Relaxed point defects in In2AlGa3As6 (P21)

Each is one defect in a periodic cell, named by the atoms that it adds and removes. Nearby atoms may have rearranged, and its site needn't be the most stable one. Unless it was free, the lattice is the bulk crystal's, which may come from another functional.

As in place of one In atom (Al8As49Ga24In15, charge +2), relaxed in r2SCAN+rVV10:
96
Lattice="-7.0708 0 -12.2421 7.074 0 -12.244 7.0724 -13.4394 -0.0009" pbc="T T T"
Ga 4.72 -10.074 -22.418
Al 2.374 -6.708 -22.435
As 4.64 -7.621 -22.337
As 2.434 -4.252 -22.328
As 6.009 -10.977 -20.508
As 1.094 -0.901 -20.532
Ga 1.162 -3.371 -20.436
Ga -1.173 -0.001 -20.438
As 2.283 -10.818 -18.37
In 4.798 -10.051 -18.366
As 4.83 -7.431 -18.367
In 2.317 -6.681 -18.372
As 2.243 -4.067 -18.368
In 4.774 -3.406 -18.365
As -2.241 -0.718 -18.366
In 2.317 -0.055 -18.372
Ga 1.202 -10.036 -16.351
Ga 5.898 -13.435 -16.295
Ga 8.289 -10.041 -16.256
Ga -1.15 -6.759 -16.258
Ga 5.887 -6.713 -16.289
Ga 1.16 -3.375 -16.299
As 6.015 -10.974 -16.22
As 1.127 -7.6 -16.222
As 8.171 -7.599 -16.203
As -1.116 -4.293 -16.229
As 5.97 -4.26 -16.199
As 1.093 -0.901 -16.213
As 2.408 -10.982 -14.432
As 9.5 -10.99 -14.38
As 4.631 -7.627 -14.405
As 2.431 -4.247 -14.405
As -2.44 -0.905 -14.412
As 4.639 -0.88 -14.413
Al 4.716 -10.082 -14.31
Ga 2.369 -6.701 -14.315
Al -2.365 -3.373 -14.324
Al 4.706 -3.348 -14.317
Ga -4.717 -0.006 -14.327
Ga 2.356 -0.012 -14.322
As -1.301 -10.817 -12.282
In 1.221 -10.058 -12.265
As 1.292 -7.434 -12.253
As 8.363 -7.434 -12.254
In 5.847 -6.689 -12.271
As -5.778 -0.725 -12.253
In -1.23 -0.009 -12.253
As 5.769 -10.814 -12.201
In 8.293 -10.058 -12.226
In -1.225 -6.691 -12.234
As -1.299 -4.068 -12.243
As 5.772 -4.066 -12.241
In 1.224 -3.35 -12.25
In 8.296 -3.352 -12.239
As 1.294 -0.723 -12.249
In 5.843 -0.01 -12.243
Ga 4.66 -10.033 -10.158
Al 2.358 -6.691 -10.187
Ga 4.704 -3.369 -10.16
Ga -2.368 -3.349 -10.166
Al -4.711 -0.016 -10.181
Al 2.36 -0.009 -10.175
As 2.428 -10.992 -10.111
As 9.485 -10.984 -10.062
As 4.631 -7.594 -10.112
As 2.425 -4.242 -10.089
As -2.43 -0.882 -10.083
As 4.637 -0.904 -10.083
As 1.095 -7.598 -8.301
As 8.198 -7.601 -8.283
As -1.106 -4.26 -8.286
As 5.954 -4.288 -8.258
As 1.093 -0.889 -8.278
As 5.919 -10.934 -8.172
Ga 1.209 -10.037 -8.241
Ga 5.924 -6.757 -8.236
Ga -1.186 -6.715 -8.2
Ga 1.16 -3.362 -8.193
Ga -1.191 -0.03 -8.16
Ga 8.272 -10.034 -8.146
As 2.348 -10.797 -6.129
As 4.75 -10.059 -6.127
As 4.815 -7.551 -6.128
In 2.255 -6.723 -6.129
As 2.258 -4.093 -6.125
In 4.769 -3.338 -6.123
As -2.254 -0.771 -6.124
In 2.308 -0.01 -6.128
As 5.923 -10.935 -4.084
Ga 1.162 -3.367 -4.055
Ga -1.19 -0.028 -4.089
As 1.096 -0.891 -3.98
As 2.424 -4.238 -2.157
Al 4.665 -10.046 -2.086
As 4.622 -7.603 -2.144
Ga 2.353 -6.686 -2.075

Ga in place of one As atom (Al8As47Ga25In16, charge -2), relaxed in r2SCAN+rVV10:
96
Lattice="-7.0708 0 -12.2421 7.074 0 -12.244 7.0724 -13.4394 -0.0009" pbc="T T T"
Ga 4.698 -10.092 -22.424
Al 2.368 -6.705 -22.432
As 4.644 -7.615 -22.338
As 2.452 -4.241 -22.327
As 5.98 -10.964 -20.534
As 1.12 -0.885 -20.518
Ga 5.915 -13.426 -20.444
Ga 1.178 -3.342 -20.437
As 2.263 -10.788 -18.387
In 4.782 -10.083 -18.37
As 4.846 -7.444 -18.374
In 2.323 -6.717 -18.376
As 2.259 -4.091 -18.377
In 4.769 -3.322 -18.363
As -2.229 -0.707 -18.366
In 9.367 -13.391 -18.341
Ga 5.94 -13.414 -16.297
Ga 1.195 -10.086 -16.321
Ga -1.164 -6.708 -16.293
Ga 5.932 -6.705 -16.308
Ga 1.171 -3.351 -16.316
As 5.983 -10.955 -16.229
Ga 8.305 -10.098 -16.231
As 1.117 -7.614 -16.219
As 8.182 -7.609 -16.231
As -1.094 -4.253 -16.214
As 5.974 -4.25 -16.218
As 1.124 -0.919 -16.199
Ga 9.587 -10.991 -14.469
As 2.454 -10.964 -14.412
As 4.66 -7.62 -14.413
As 2.442 -4.25 -14.409
As -2.412 -0.885 -14.401
As 4.636 -0.932 -14.41
Ga 2.38 -13.427 -14.32
Ga 9.453 -13.344 -14.329
Al 4.739 -10.095 -14.31
Ga 2.385 -6.708 -14.329
Al 4.73 -3.359 -14.316
Al -2.351 -3.345 -14.316
In 8.402 -10.12 -12.396
In 5.891 -13.389 -12.252
In 12.91 -13.413 -12.282
As 1.314 -7.434 -12.252
In -1.22 -6.706 -12.254
In 8.307 -3.354 -12.251
As 1.32 -0.746 -12.256
As -1.252 -10.782 -12.238
As 5.813 -10.765 -12.223
In 1.255 -10.074 -12.246
As 8.377 -7.443 -12.236
In 5.874 -6.723 -12.244
As -1.287 -4.079 -12.239
As 5.782 -4.093 -12.241
In 1.234 -3.346 -12.234
As -5.775 -0.723 -12.249
Al 9.433 -13.417 -10.188
Ga 4.721 -10.091 -10.173
Al 2.383 -6.718 -10.177
Ga -2.35 -3.33 -10.169
Ga 4.716 -3.337 -10.175
Al -4.698 0 -10.179
As 2.454 -10.984 -10.106
As 9.485 -10.964 -10.095
As 4.652 -7.622 -10.085
As 2.448 -4.261 -10.081
As -2.413 -0.874 -10.098
As 4.646 -0.877 -10.098
As 5.97 -10.962 -8.262
As 1.113 -7.61 -8.291
As 8.185 -7.613 -8.29
As -1.101 -4.243 -8.273
As 5.974 -4.246 -8.279
As 1.112 -0.885 -8.281
Ga 5.91 -13.424 -8.188
Ga 1.182 -10.081 -8.237
Ga 8.25 -10.081 -8.207
Ga -1.164 -6.715 -8.204
Ga 5.91 -6.717 -8.189
Ga 1.175 -3.342 -8.197
As 2.206 -10.767 -6.16
In 9.391 -13.416 -6.127
In 4.742 -10.096 -6.096
As 4.834 -7.45 -6.123
In 2.311 -6.702 -6.119
As 2.257 -4.067 -6.131
In 4.778 -3.33 -6.123
As -2.246 -0.697 -6.114
Ga 1.174 -3.349 -4.056
Ga 5.907 -13.42 -4.03
As 6.011 -10.958 -3.956
As 1.117 -0.887 -3.974
As 4.66 -7.601 -2.162
As 2.445 -4.247 -2.166
Al 4.702 -10.073 -2.066
Ga 2.364 -6.721 -2.076
